Relaxed surfaces of GdBaFB3C3 (Cmce)

Miller indices refer to the conventional cell with roughly a = 30.4 Å, b = 5.4 Å, c = 5.4 Å. A slab's termination, or an adsorbate's site, needn't be the most stable one. Unless it was free, the lattice is the bulk crystal's, which may come from another functional.

A (100) slab (12 B, 4 Ba, 12 C, 4 F and 4 Gd atoms), relaxed in r2SCAN:
36
Lattice="5.3583 0 0 0 5.3582 0 0 0 29.3952" pbc="T T F"
F 2.679 0 7.986
F 0 2.679 7.985
Ba 0 0 8.785
Ba 2.679 2.679 8.785
B 3.417 0.738 11.079
C 1.816 0.863 11.085
C 4.495 1.816 11.085
B 0.738 1.941 11.079
B 4.621 3.417 11.079
C 0.863 3.542 11.085
C 3.542 4.495 11.085
B 1.941 4.62 11.079
Gd 0 0 12.829
Gd 2.679 2.679 12.829
B 3.414 0.735 14.698
C 1.813 0.866 14.698
C 4.492 1.813 14.698
B 0.735 1.944 14.698
B 4.623 3.414 14.698
C 0.866 3.545 14.698
C 3.545 4.492 14.698
B 1.944 4.623 14.698
Gd 0 0 16.566
Gd 2.679 2.679 16.566
B 3.417 0.738 18.317
C 1.816 0.863 18.31
C 4.495 1.816 18.31
B 0.738 1.941 18.317
B 4.62 3.417 18.317
C 0.863 3.542 18.31
C 3.542 4.495 18.31
B 1.941 4.62 18.317
Ba 0 0 20.61
Ba 2.679 2.679 20.61
F 2.679 0 21.41
F 0 2.679 21.409

A (310) slab (36 B, 12 Ba, 36 C, 12 F and 12 Gd atoms), relaxed in r2SCAN:
108
Lattice="5.3582 0 0 0 17.3838 0 0 0 30.1506" pbc="T T F"
B 0.582 1.498 8.212
C 4.545 1.525 8.185
Ba 2.768 3.918 8.324
F 0.021 4.719 8.813
C 1.818 1.131 8.873
B 2.105 14.44 8.854
C 3.509 14.483 8.858
B 3.371 1.042 8.972
Gd 5.268 16.535 8.955
B 0.592 10.016 9.508
C 4.543 10.119 9.468
F 2.72 6.177 9.6
Gd 2.811 12.05 9.579
C 0.88 14.112 9.57
B 4.672 14.006 9.684
Ba 5.344 7.196 9.836
C 1.829 9.724 10.22
B 1.923 0.389 10.312
B 3.406 9.583 10.325
C 3.508 0.308 10.421
Ba 0.006 2.762 10.761
F 2.697 3.534 11.025
B 0.765 13.356 10.996
C 4.537 13.283 11.119
Gd 2.701 15.321 11.246
C 0.836 17.252 11.251
B 4.597 17.207 11.386
B 1.942 8.903 11.639
C 3.523 8.826 11.738
F 0.001 5.189 11.929
Gd 5.345 10.783 11.872
C 1.855 12.822 11.918
B 3.446 12.76 12.057
Ba 2.677 5.937 12.28
C 0.849 8.383 12.566
B 4.612 8.319 12.682
B 0.732 16.523 12.688
C 4.492 16.466 12.809
Ba 2.684 1.509 13.082
B 1.954 12.089 13.354
F 0.005 2.289 13.509
C 3.546 12.024 13.484
Gd 5.356 14.094 13.612
C 1.813 16.033 13.651
B 3.416 15.979 13.773
B 0.739 7.643 13.999
C 4.5 7.595 14.119
Gd 2.684 9.531 14.182
F 2.682 3.919 14.272
C 0.867 11.608 14.309
B 4.623 11.535 14.438
Ba 0 4.715 14.676
C 1.819 7.154 14.962
B 3.423 7.088 15.073
B 1.938 15.294 15.076
C 3.542 15.228 15.186
Ba 0.003 0.282 15.472
B 0.739 10.846 15.71
C 4.494 10.774 15.839
F 2.679 1.079 15.876
Gd 2.677 12.85 15.966
C 0.861 14.787 16.03
B 4.622 14.739 16.149
B 1.946 6.403 16.376
C 3.548 6.349 16.497
Gd 0.005 8.288 16.536
F 5.356 2.709 16.64
C 1.816 10.357 16.664
B 3.407 10.293 16.795
Ba 2.677 3.488 17.067
C 0.869 5.916 17.34
B 4.63 5.858 17.46
B 0.749 14.063 17.466
C 4.512 13.998 17.583
Ba 2.684 16.444 17.869
B 1.915 9.622 18.091
C 3.507 9.56 18.231
F 0.002 17.192 18.22
Gd 0.016 11.599 18.276
C 1.838 13.555 18.41
B 3.419 13.478 18.509
B 0.764 5.175 18.763
C 4.525 5.129 18.898
Gd 2.66 7.06 18.902
C 0.824 9.099 19.029
F 2.664 1.464 19.124
B 4.597 9.026 19.152
Ba 5.356 2.235 19.387
C 1.853 4.69 19.728
B 3.438 4.609 19.837
B 1.955 12.798 19.823
C 3.532 12.658 19.928
Ba 0.017 15.186 20.312
B 0.69 8.375 20.464
F 2.641 16.205 20.549
C 4.482 8.27 20.579
Gd 2.551 10.331 20.569
B 4.769 12.365 20.64
C 0.818 12.262 20.68
B 1.991 3.955 21.177
Gd 0.093 5.847 21.193
F 5.34 0.278 21.336
C 3.543 3.866 21.275
C 1.852 7.898 21.291
B 3.256 7.942 21.294
Ba 2.593 1.079 21.825
B 4.779 3.499 21.936
C 0.816 3.473 21.964

A (021) slab (60 B, 20 Ba, 60 C, 20 F and 20 Gd atoms), relaxed in r2SCAN:
180
Lattice="11.9814 0 0 -5.9907 15.4142 0 0 0 27.7814" pbc="T T F"
Ba 8.079 9.832 7.694
Gd -2.169 13.579 8.101
F 9.088 7.417 8.258
B 1.377 3.593 8.395
B 10.488 3.657 8.502
C -0.051 3.652 8.585
B 4.54 11.65 8.63
B -4.702 14.403 8.648
B 4.527 15.269 8.575
C 5.992 11.726 8.731
B -4.714 12.661 8.661
C 5.954 15.234 8.749
C 9.179 3.599 9.023
Ba 6.983 5.777 8.972
Ba 0.883 9.705 9
C 3.167 15.338 9.043
Gd 7.045 1.856 9.081
C 5.292 3.436 9.116
C 3.192 11.661 9.113
C -0.785 12.016 9.194
Gd 1.22 13.557 9.2
C -0.721 15.132 9.168
C 2.427 3.62 9.373
F 1.039 7.176 9.392
F 6.874 8.458 9.405
C -3.615 11.819 9.523
C -3.612 15.213 9.499
B 3.906 3.552 9.816
B -2.136 15.325 9.946
B 0.874 3.645 10.02
Ba -1.265 6.167 10.027
B -2.143 11.825 10.014
B 0.888 0.065 10.057
B 6.878 11.622 10.109
Gd 10.797 1.793 10.269
Gd 4.845 13.489 10.385
B 8.687 3.562 10.478
F 4.853 6.766 10.467
F -1.138 8.746 10.539
Ba 4.742 9.404 10.466
B 2.72 15.406 10.511
B 5.774 3.541 10.598
B 2.707 11.767 10.579
B -0.212 15.345 10.632
B -0.228 11.846 10.686
C 7.227 3.527 11.104
C 1.241 15.402 11.129
C 1.225 11.829 11.176
Ba 2.426 5.979 11.267
Gd 2.417 1.823 11.367
C 0.395 3.616 11.446
C 4.384 3.562 11.4
C 4.405 0.036 11.465
F 8.378 6.743 11.459
Ba -3.542 9.44 11.519
C -1.591 11.779 11.521
Gd -3.653 13.517 11.52
C -5.59 15.404 11.53
F 2.408 8.658 11.642
C 6.379 11.695 11.571
C 9.544 3.581 11.831
C 9.553 0.003 11.891
C 3.536 11.768 11.952
B -0.982 3.62 12.271
B 11.003 0.008 12.362
B 4.995 11.73 12.408
B 8.066 3.583 12.462
B 2.072 15.408 12.494
F -0.008 6.781 12.644
B 2.051 11.801 12.566
Gd 5.985 1.869 12.684
Ba 6.002 5.919 12.669
B 3.915 3.615 12.831
F 6.001 8.611 12.796
Ba 0.021 9.476 12.789
Gd -0.024 13.534 12.762
B 3.918 0.005 12.902
B 1.014 3.605 12.935
B 1 0.002 13.014
B -2.07 11.782 12.965
B 6.99 11.764 13.059
C 2.444 3.593 13.44
C 2.44 0.005 13.503
C -3.549 11.793 13.561
C 11.605 0.014 13.845
C -0.364 3.596 13.762
Ba 9.618 5.935 13.771
Gd 9.6 1.884 13.869
C 7.584 3.623 13.902
F 3.612 6.797 13.872
F -2.402 8.619 13.91
C 5.607 11.792 13.88
Gd 3.591 13.531 13.912
C 1.585 15.401 13.937
Ba 3.574 9.48 14.011
C 1.574 11.82 14.02
C 4.759 3.622 14.22
C -1.234 11.822 14.342
C -1.231 15.41 14.278
B 6.201 3.651 14.723
B 6.201 -0.001 14.767
B 3.28 3.633 14.816
B 0.195 11.81 14.847
B -2.709 15.41 14.879
Gd 1.234 1.881 15.02
Ba 1.188 5.939 14.992
F 7.19 6.804 14.985
B -2.705 11.8 14.95
F 1.218 8.634 15.138
Ba 7.19 9.496 15.112
Gd -4.775 13.546 15.097
B -0.842 3.615 15.216
B 11.119 0.008 15.288
B 5.125 11.832 15.32
B 8.196 3.685 15.374
B 2.188 15.407 15.419
B 2.191 11.795 15.51
C 9.655 3.647 15.83
C 3.638 15.412 15.891
C 3.648 11.834 15.95
F -1.198 6.757 16.14
C 6.812 3.72 16.211
C 6.8 0.012 16.251
Gd 4.863 1.898 16.261
C 2.8 3.636 16.261
Ba 4.752 5.975 16.263
F 4.813 8.672 16.323
C 0.815 11.799 16.336
C -3.196 15.379 16.316
C -3.174 11.853 16.381
Gd -1.208 13.593 16.415
Ba -1.216 9.436 16.515
C -0.015 3.586 16.605
C 11.949 0.013 16.652
C 5.965 11.889 16.678
B 1.421 0.07 17.149
B 1.438 3.569 17.096
B 10.484 3.649 17.203
F 2.348 6.669 17.243
B -4.564 11.874 17.183
B 10.471 0.009 17.27
Ba 8.449 6.011 17.316
F 8.338 8.649 17.315
B 4.504 11.853 17.304
Gd 8.346 1.926 17.397
Gd 2.394 13.622 17.512
B 6.314 3.794 17.672
B 0.322 15.35 17.724
B 3.346 0.09 17.835
B 3.353 3.59 17.768
Ba 2.475 9.248 17.755
B 0.336 11.77 17.762
B -2.697 11.863 17.966
C 4.821 0.202 18.282
C 4.825 3.596 18.258
F 6.317 6.957 18.377
F 0.171 8.239 18.39
C -1.217 11.795 18.408
C 1.931 0.283 18.613
Gd -0.01 1.857 18.581
C 1.995 3.399 18.587
C 10.023 0.078 18.738
C 9.999 3.754 18.668
C -4.082 11.979 18.665
Gd 6.146 13.559 18.701
Ba 0.326 5.71 18.782
Ba 6.209 9.638 18.81
C 4.012 11.816 18.759
C 7.237 0.181 19.032
B 5.911 1.012 19.133
B 5.924 2.754 19.121
C 7.199 3.689 19.05
B 8.664 0.147 19.206
B 8.651 3.765 19.152
C 1.261 11.763 19.196
B 2.703 11.758 19.28
B -0.167 11.823 19.387
F 4.103 7.998 19.523
Gd 3.379 1.835 19.679
Ba 5.112 5.584 20.088

A (401) slab (36 B, 12 Ba, 36 C, 12 F and 12 Gd atoms), relaxed in r2SCAN:
108
Lattice="5.3583 0 0 -2.6791 18.7734 0 0 0 28.0557" pbc="T T F"
F -0.059 10.212 8.082
C -0.813 16.376 8.184
B 0.583 16.402 8.215
C 0.829 2.04 8.306
B 4.782 2.076 8.298
C 1.865 6.418 8.347
Ba 2.643 9.285 8.31
B 3.273 6.506 8.373
Ba 2.79 14.038 8.557
Gd 2.592 0.044 8.659
Gd 0.127 4.533 8.699
C 1.819 16.842 8.828
B -1.986 16.947 8.915
C 3.558 2.506 8.962
C -0.853 6.905 9.042
B 1.991 2.623 9.063
B 0.723 7.053 9.131
F -0.004 13.382 9.279
F 2.685 11.694 9.834
B 1.925 17.759 10.164
B 3.442 3.436 10.28
B -0.738 7.921 10.325
C -1.848 17.849 10.264
C 1.857 3.523 10.394
C 0.842 8.004 10.418
Ba -0.006 11.012 10.49
Gd 0.023 1.526 10.786
Gd 2.664 6.094 10.816
Ba 0.009 15.473 10.91
C 0.838 18.392 11.033
C 4.533 4.081 11.125
C 3.525 8.58 11.155
F 2.704 14.628 11.165
B -0.759 18.455 11.159
B 0.766 4.162 11.254
B 1.929 8.657 11.267
B 3.411 0.519 12.372
B 4.633 4.997 12.449
F 0.005 13.228 12.384
C 1.814 0.59 12.484
B 3.42 9.51 12.476
C 0.865 5.078 12.571
C 1.821 9.576 12.587
Ba 2.679 12.476 12.765
Gd 0.004 7.655 12.921
Gd 2.678 3.044 12.977
Ba 2.686 17.003 13.041
C 4.492 1.13 13.264
C 3.545 5.6 13.33
B 0.737 1.2 13.377
B 1.942 5.69 13.448
C -0.86 10.11 13.375
B 0.742 10.193 13.474
F 0.003 16.295 13.625
F 2.679 14.713 14.435
B 4.618 2.042 14.586
B 3.419 6.544 14.612
C 0.863 2.124 14.685
C 1.816 6.635 14.73
B -0.735 11.034 14.683
C 0.869 11.104 14.795
Ba -0.004 14.006 15.018
Gd -0.002 4.58 15.139
Gd 2.683 9.191 15.083
Ba 0.003 18.532 15.294
C 3.54 2.659 15.472
C -0.862 7.157 15.489
B 1.941 2.725 15.584
B 0.728 7.238 15.611
C 3.547 11.645 15.576
B 1.949 11.716 15.688
F 2.677 17.78 15.675
B 3.432 3.578 16.793
B -0.763 8.073 16.806
C 1.836 3.655 16.904
C 0.828 8.154 16.935
B 3.441 12.553 16.901
F -0.022 16.38 16.894
C 1.844 12.616 17.027
Ba 2.673 15.535 17.15
Gd 2.697 6.141 17.245
Gd -0.02 10.708 17.274
Ba 0.009 1.223 17.569
C 4.519 4.231 17.642
B 0.741 4.314 17.735
C 3.504 8.712 17.666
B 1.919 8.799 17.78
C -0.828 13.159 17.796
B 0.757 13.25 17.896
F 2.677 0.54 18.225
F 2.687 17.626 18.78
B -0.72 5.181 18.929
C 0.856 5.329 19.018
B 3.37 9.611 18.998
C 1.803 9.728 19.099
B -0.69 14.061 19.145
C 0.863 14.166 19.232
Gd -0.124 7.701 19.361
Gd 2.77 12.191 19.4
Ba -0.108 16.97 19.501
Ba 2.719 2.95 19.75
B 2.088 5.728 19.688
C 3.497 5.816 19.713
C -0.826 10.195 19.755
B 0.579 10.159 19.763
B 2.1 14.606 19.845
C -1.863 14.632 19.876
F 0.059 2.022 19.977

A (201) slab (36 B, 12 Ba, 36 C, 12 F and 12 Gd atoms, net moment 0.2 μB), relaxed in r2SCAN with the first 45 atoms held:
108
Lattice="5.3583 0 0 -2.6791 16.319 0 0 0 30.9344" pbc="T T F"
C 4.496 0.704 12.637
F 2.679 11.699 12.565
B 0.738 0.739 12.757
C 3.542 8.406 12.796
Gd 2.679 2.628 12.882
B 1.941 8.453 12.912
Ba 0 10.863 12.856
B -0.735 4.64 12.961
C 0.866 4.683 13.084
C 3.545 4.994 13.979
B 1.944 5.037 14.102
B 4.62 1.224 14.151
Gd 0 7.048 14.182
Ba 0 15.132 14.208
C 0.863 1.271 14.267
B 3.417 8.937 14.306
C 1.816 8.972 14.426
F 2.679 14.297 14.498
F 0 12.578 15.096
C 3.542 1.584 15.168
B 1.941 1.619 15.288
C -0.863 9.285 15.327
Gd 0 3.508 15.412
B 0.738 9.332 15.443
Ba 2.679 11.743 15.386
B 3.415 5.519 15.492
C 1.813 5.562 15.615
C -0.866 5.873 16.51
B 0.735 5.916 16.633
B 3.417 2.103 16.682
Gd 2.679 7.928 16.712
Ba 2.679 16.012 16.739
C 1.816 2.15 16.798
B -0.738 9.817 16.837
C 0.863 9.852 16.957
F 0 15.176 17.029
F 2.679 13.458 17.626
C 4.496 2.463 17.698
B 0.738 2.498 17.818
Gd 2.679 4.388 17.943
C 3.542 10.165 17.858
Ba 0 12.623 17.917
B -0.735 6.399 18.022
B 1.941 10.212 17.973
C 0.866 6.442 18.146
B 4.731 3.092 8.13
C 0.755 3.111 8.198
C 3.523 3.35 8.886
B 1.99 3.331 8.97
Ba -0.14 13.415 9.134
Gd 0.109 5.276 9.245
C -1.897 15.691 9.418
B 2.07 15.732 9.442
C 1.87 7.234 9.458
B 3.273 7.308 9.505
F 2.6 12.549 9.538
C 0.829 16.02 10.13
C -0.846 7.498 10.248
Ba 2.641 10.032 10.243
F -0.083 11.025 10.175
B -0.721 16.135 10.226
Gd 0.022 1.753 10.277
B 3.434 3.793 10.411
B 0.726 7.609 10.374
C 1.846 3.83 10.562
C 4.517 4.135 11.438
B 3.413 0.323 11.631
B 0.758 4.155 11.578
C 1.832 0.415 11.739
Gd 2.668 6.155 11.7
B -0.735 8.058 11.782
Ba 2.648 14.204 11.775
C 0.849 8.115 11.895
F -0.04 13.426 11.962
C 3.536 6.754 19.02
B 4.613 2.974 19.227
B 1.949 6.79 19.155
Ba 2.66 0.562 19.288
Gd 0.007 8.787 19.305
C 0.847 3.019 19.353
B 3.44 10.698 19.37
C 1.841 10.723 19.505
F 2.659 16.094 19.529
C 3.521 3.332 20.237
F -0.033 14.329 20.207
B 1.938 3.406 20.35
Gd -0.001 5.333 20.43
C -0.83 11.047 20.383
Ba 2.664 13.533 20.376
B 3.435 7.279 20.527
B 0.75 11.12 20.5
C 1.796 7.304 20.682
C -0.852 7.656 21.59
B 3.412 3.87 21.746
B 0.68 7.636 21.713
Gd 2.73 9.667 21.722
Ba -0.038 1.441 21.886
C 1.84 4.029 21.874
B -0.702 11.585 21.915
F 2.615 0.421 21.976
C 0.849 11.682 22.022
B 0.6 4.179 22.632
F 2.628 15.195 22.582
C 4.55 4.227 22.689
B 2.088 11.945 22.72
Gd 2.899 6.214 22.795
C -1.875 11.965 22.76
Ba -0.11 14.333 22.959

A (510) slab (36 B, 12 Ba, 36 C, 12 F and 12 Gd atoms), relaxed in r2SCAN:
108
Lattice="5.3582 0 0 0 20.4216 0 0 0 28.7623" pbc="T T F"
F 2.643 4.648 8.069
Ba 5.32 5.514 8.375
B 0.591 8.318 8.71
C 4.543 8.42 8.695
B 2.106 12.762 9.127
C 3.51 12.799 9.139
C 1.828 7.872 9.336
Gd 2.808 10.273 9.256
B 3.402 7.709 9.406
B 0.587 17.184 9.515
C 4.549 17.212 9.488
C 0.881 12.262 9.736
Gd 5.273 14.739 9.71
B 4.672 12.133 9.825
F 5.337 3.157 9.859
C 1.823 16.686 10.085
Ba 2.789 19.479 10.104
B 3.377 16.57 10.161
Ba 2.665 3.727 10.405
B 1.941 6.742 10.517
C 3.521 6.641 10.598
B 0.766 11.197 10.945
F 0.005 20.121 10.851
C 4.539 11.097 11.05
Gd 5.344 8.5 11.187
C 0.847 6.01 11.284
B 1.929 15.639 11.322
B 4.611 5.919 11.386
C 3.514 15.539 11.411
F 2.702 1.216 11.665
C 1.857 10.467 11.717
Gd 2.705 13.043 11.663
B 3.447 10.372 11.838
C 0.842 14.913 12.114
B 4.603 14.836 12.233
Ba 0.003 1.898 12.349
Ba 0.009 17.832 12.283
B 0.738 4.934 12.486
C 4.5 4.86 12.593
F 2.702 18.613 12.688
B 1.955 9.409 12.931
C 3.546 9.317 13.045
Gd 2.684 6.722 13.124
C 1.819 4.215 13.289
B 3.424 4.124 13.383
B 0.735 13.88 13.353
C 4.498 13.792 13.452
C 0.868 8.714 13.741
Gd 0 11.304 13.669
B 4.624 8.611 13.849
F 0.001 19.953 13.935
C 1.818 13.188 14.182
B 3.423 13.103 14.285
Ba 2.688 16.065 14.279
Ba 2.677 0.178 14.481
B 1.942 3.14 14.475
C 3.547 3.055 14.578
F 0.006 16.712 14.825
B 0.741 7.633 14.911
C 4.497 7.53 15.018
Gd 0.006 4.939 15.091
C 0.867 2.451 15.307
B 4.63 2.364 15.407
B 1.941 12.119 15.377
C 3.546 12.028 15.471
Gd 2.681 9.521 15.636
C 1.819 6.927 15.715
B 3.41 6.834 15.829
F 2.663 18.052 16.071
C 0.865 11.383 16.167
B 4.627 11.309 16.274
Ba 0.003 14.345 16.411
B 0.762 1.407 16.527
Ba 5.356 18.833 16.477
C 4.523 1.33 16.646
B 1.918 5.871 16.922
C 3.508 5.776 17.042
Gd 2.66 3.2 17.096
F 2.663 15.027 17.095
C 1.851 0.705 17.348
B 3.436 0.604 17.438
B 0.754 10.325 17.374
C 4.518 10.233 17.476
Gd 0.021 7.743 17.573
C 0.826 5.146 17.71
B 4.599 5.047 17.814
F 0.002 16.544 17.909
B 3.424 9.501 18.243
C 1.844 9.602 18.161
Ba 2.699 12.516 18.355
B 1.988 20.095 18.599
Ba 2.576 17.186 18.655
C 3.542 19.979 18.675
B 0.693 4.11 18.935
F 0.028 13.087 18.901
Gd 0.092 1.504 19.05
C 4.484 3.981 19.024
B 4.778 19.481 19.245
C 0.816 19.453 19.271
C 3.537 8.371 19.423
B 1.963 8.534 19.354
Gd 2.557 5.97 19.504
C 1.855 3.444 19.62
B 3.258 3.482 19.632
B 4.774 7.925 20.05
C 0.822 7.823 20.065
Ba 0.045 10.73 20.385
F 2.722 11.595 20.691

A (112) slab (60 B, 20 Ba, 60 C, 20 F and 20 Gd atoms, net moment 0.4 μB), relaxed in r2SCAN with the first 70 atoms held:
180
Lattice="11.9814 0 0 2.3963 15.4607 0 0 0 28.4861" pbc="T T F"
C 10.824 3.166 12.047
Gd 8.387 13.128 12.006
C 10.396 14.999 12.115
C 6.378 14.994 12.188
Gd 5.991 1.404 12.297
C 3.554 11.366 12.256
C 8.001 3.139 12.391
C 3.98 3.133 12.472
C 3.558 14.966 12.537
Ba 5.991 5.431 12.61
F 11.981 6.313 12.678
B 5 11.322 12.736
C 1.157 3.106 12.816
F 5.991 8.126 12.819
Ba 11.981 9.008 12.888
B 2.066 11.313 12.858
B 5.004 14.929 13.018
B 14.049 14.92 13.135
Gd 11.981 13.035 13.201
B 2.604 3.075 13.297
B 9.915 11.281 13.273
B 11.651 3.066 13.419
B 6.981 11.271 13.395
Gd 9.585 1.311 13.491
B 9.914 14.887 13.557
B 6.977 14.878 13.674
B 7.519 3.034 13.834
Ba 9.585 5.338 13.804
F 3.594 6.22 13.873
C 8.428 11.24 13.876
B 4.585 3.024 13.955
F 9.585 8.034 14.014
Ba 3.594 8.915 14.082
C 5.605 11.214 14.22
C 8.423 14.841 14.154
C 13.565 11.207 14.301
C 6.031 2.98 14.436
Gd 3.594 12.942 14.395
C 5.603 14.814 14.504
C 10.743 11.181 14.645
C 13.567 14.808 14.577
Gd 1.198 1.218 14.686
C 3.209 2.954 14.78
C 11.169 2.947 14.861
C 10.747 14.781 14.927
Ba 1.198 5.245 14.999
F 7.189 6.127 15.067
B 12.189 11.137 15.126
C 8.346 2.921 15.205
F 13.18 7.941 15.208
B 9.255 11.127 15.247
Ba 7.189 8.822 15.277
B 12.193 14.743 15.407
B 9.256 14.734 15.524
Gd 7.189 12.85 15.59
B 9.793 2.89 15.686
B 5.123 11.095 15.662
B 6.859 2.88 15.808
B 2.188 11.086 15.784
Gd 4.792 1.125 15.88
B 5.121 14.702 15.946
B 14.166 14.692 16.063
B 2.726 2.848 16.223
Ba 4.792 5.153 16.193
B 11.773 2.838 16.344
F 10.783 6.034 16.262
C 3.635 11.055 16.265
F 4.792 7.848 16.403
Ba 10.783 8.73 16.471
C 3.631 14.655 16.543
Ba 7.809 10.053 7.743
F 9.184 6.682 8.274
Gd 9.785 13.41 8.61
B 4.527 11.568 8.942
Gd 7.325 1.631 8.961
Ba 7.05 5.677 9.018
C 5.977 11.638 9.088
B 7.248 12.595 9.137
Ba 12.842 9.496 9.189
B 7.245 14.308 9.24
B 4.501 15.163 9.221
B 5.007 3.14 9.29
F 6.968 8.284 9.338
F 13.036 6.941 9.423
C 3.168 11.526 9.404
C 5.927 15.127 9.408
B 2.138 3.411 9.498
C 3.573 3.383 9.626
C 11.215 11.876 9.563
Gd 13.244 13.34 9.658
C 3.133 15.197 9.682
C 11.186 15.198 9.74
C 8.362 11.625 9.872
Gd 10.795 1.604 9.951
C 8.791 3.132 10.032
C 0.808 3.341 9.993
Ba 10.795 5.697 9.981
C 8.347 15.107 10.142
B 6.885 11.369 10.445
B 9.842 11.589 10.359
C 5.97 3.307 10.466
F 4.878 6.514 10.473
F 10.822 8.353 10.611
Ba 4.779 9.168 10.568
B 9.811 15.081 10.647
B 6.865 15.258 10.737
B 7.442 3.213 10.92
B 2.722 11.469 10.885
Gd 4.861 13.222 10.856
B 4.456 3.296 11.031
B 11.771 11.544 11.015
Gd 2.401 1.439 11.115
B 2.718 15.093 11.165
B 11.752 15.084 11.246
Ba 2.401 5.682 11.306
B 12.309 3.217 11.447
F 8.349 6.348 11.43
B 9.372 3.193 11.535
C 13.222 11.468 11.488
Ba 8.447 9.062 11.623
F 2.418 8.316 11.707
C 10.406 11.385 11.839
C 13.208 15.036 11.755
C 6.381 11.337 11.905
C 12.796 11.04 16.62
C 8.793 11.054 16.681
C 1.249 2.79 16.826
Gd 10.74 12.752 16.829
C 12.792 14.639 16.903
C 5.96 11.032 17.007
C 8.787 14.621 16.96
Gd 8.348 1.041 17.119
C 6.399 2.727 17.24
C 10.401 2.795 17.181
C 5.951 14.598 17.279
Ba 8.293 5.095 17.416
F 2.447 5.8 17.409
F 8.27 7.716 17.408
B 7.41 10.962 17.502
C 3.573 2.702 17.562
B 4.51 10.963 17.631
Ba 2.476 8.458 17.785
B 7.392 14.553 17.775
B 4.501 14.557 17.916
B 12.31 10.885 18.042
Gd 2.436 12.681 17.95
B 5.02 2.678 18.057
B 2.128 2.703 18.193
Gd 12.025 0.972 18.277
B 9.282 10.909 18.259
B 12.284 14.53 18.327
F 6.03 5.879 18.448
F 12.136 7.547 18.359
Ba 12.06 5.041 18.482
B 9.244 14.506 18.548
B 9.908 2.761 18.608
C 10.767 10.845 18.674
B 6.883 2.645 18.818
C 10.731 14.489 18.942
Ba 6.166 8.588 18.98
C 7.907 10.896 18.974
C 3.979 10.824 19.054
C 8.359 2.712 19.246
Gd 6.26 12.553 19.212
C 7.842 14.449 19.25
C 3.924 14.474 19.318
Gd 3.876 0.82 19.496
C 5.514 2.531 19.534
C 13.228 10.764 19.489
C 1.572 2.722 19.614
F 3.94 7.325 19.644
B 2.688 10.737 19.598
B 11.802 10.784 19.666
C 13.188 14.438 19.768
Ba 3.973 4.726 19.877
B 2.651 14.412 19.902
B 11.761 14.42 19.947
C 10.825 2.727 20.058
B 9.398 2.661 20.234
B 12.268 2.725 20.175
